Relaxed crystal structures

Cu2HfTe3 (Cc), relaxed in HSE06:
{"group": "Cc", "cell": {"a": 7.484, "b": 13.01, "c": 7.616, "beta": 109.23}, "sites": [["Cu", "4a", 0.375, 0.2562, 0.622], ["Cu", "4a", 0.41, 0.4144, 0.1274], ["Hf", "4a", 0.3774, 0.0821, 0.1103], ["Te", "4a", 0.0235, 0.406, -0.002], ["Te", "4a", -0.0055, 0.0832, -0.0126], ["Te", "4a", 0.5078, 0.251, -0.0165]]}

Cu2SiTe3 (Pnma), relaxed in HSE06:
{"group": "Pnma", "cell": {"a": 6.944, "b": 12.754, "c": 7.339}, "sites": [["Cu", "8d", 0.1636, 0.0934, 0.0979], ["Si", "4c", 0.185, 0.25, 0.5869], ["Te", "4c", 0.3072, 0.25, 0.9168], ["Te", "8d", 0.2897, 0.0878, 0.4265]]}

Cu2SiTe3 (P42/mnm), relaxed in HSE06:
{"group": "P4_2/mnm", "cell": {"a": 7.245, "c": 12.651}, "sites": [["Cu", "8j", 0.1673, 0.1673, 0.1643], ["Si", "4g", 0.3272, 0.6728, 0], ["Te", "4f", 0.3155, 0.3155, 0], ["Te", "8j", 0.305, 0.305, 0.3353]]}

Cu2SiTe3 (Pnnm), relaxed in HSE06:
{"group": "Pnnm", "cell": {"a": 7.277, "b": 7.175, "c": 12.64}, "sites": [["Cu", "8h", 0.316, 0.6488, 0.3356], ["Si", "4g", 0.3155, 0.6607, 0], ["Te", "4g", 0.3307, 0.2997, 0], ["Te", "8h", 0.3248, 0.2845, 0.3352]]}

Cu2GeTe3 (Pnma), relaxed in r2SCAN:
{"group": "Pnma", "cell": {"a": 7.065, "b": 12.853, "c": 7.334}, "sites": [["Cu", "8d", 0.1613, 0.0905, 0.095], ["Ge", "4c", 0.1772, 0.25, 0.5841], ["Te", "4c", 0.2918, 0.25, 0.9306], ["Te", "8d", 0.2957, 0.0832, 0.4173]]}

Cu2HfSe3 (C2/m), relaxed in HSE06:
{"group": "C2/m", "cell": {"a": 19.232, "b": 3.873, "c": 6.895, "beta": 95.96}, "sites": [["Cu", "4i", 0.0435, 0, 0.1624], ["Cu", "4i", 0.2928, 0, 0.5515], ["Hf", "4i", 0.3519, 0, 0.949], ["Se", "4i", 0.0873, 0, 0.8384], ["Se", "4i", 0.2449, 0, 0.2132], ["Se", "4i", 0.4169, 0, 0.6465]]}

Cu2GeSe3 (Pnma), relaxed in HSE06:
{"group": "Pnma", "cell": {"a": 6.548, "b": 11.987, "c": 6.897}, "sites": [["Cu", "8d", 0.1656, 0.0944, 0.0977], ["Ge", "4c", 0.1915, 0.25, 0.5817], ["Se", "4c", 0.3112, 0.25, 0.9151], ["Se", "8d", 0.2939, 0.0868, 0.424]]}
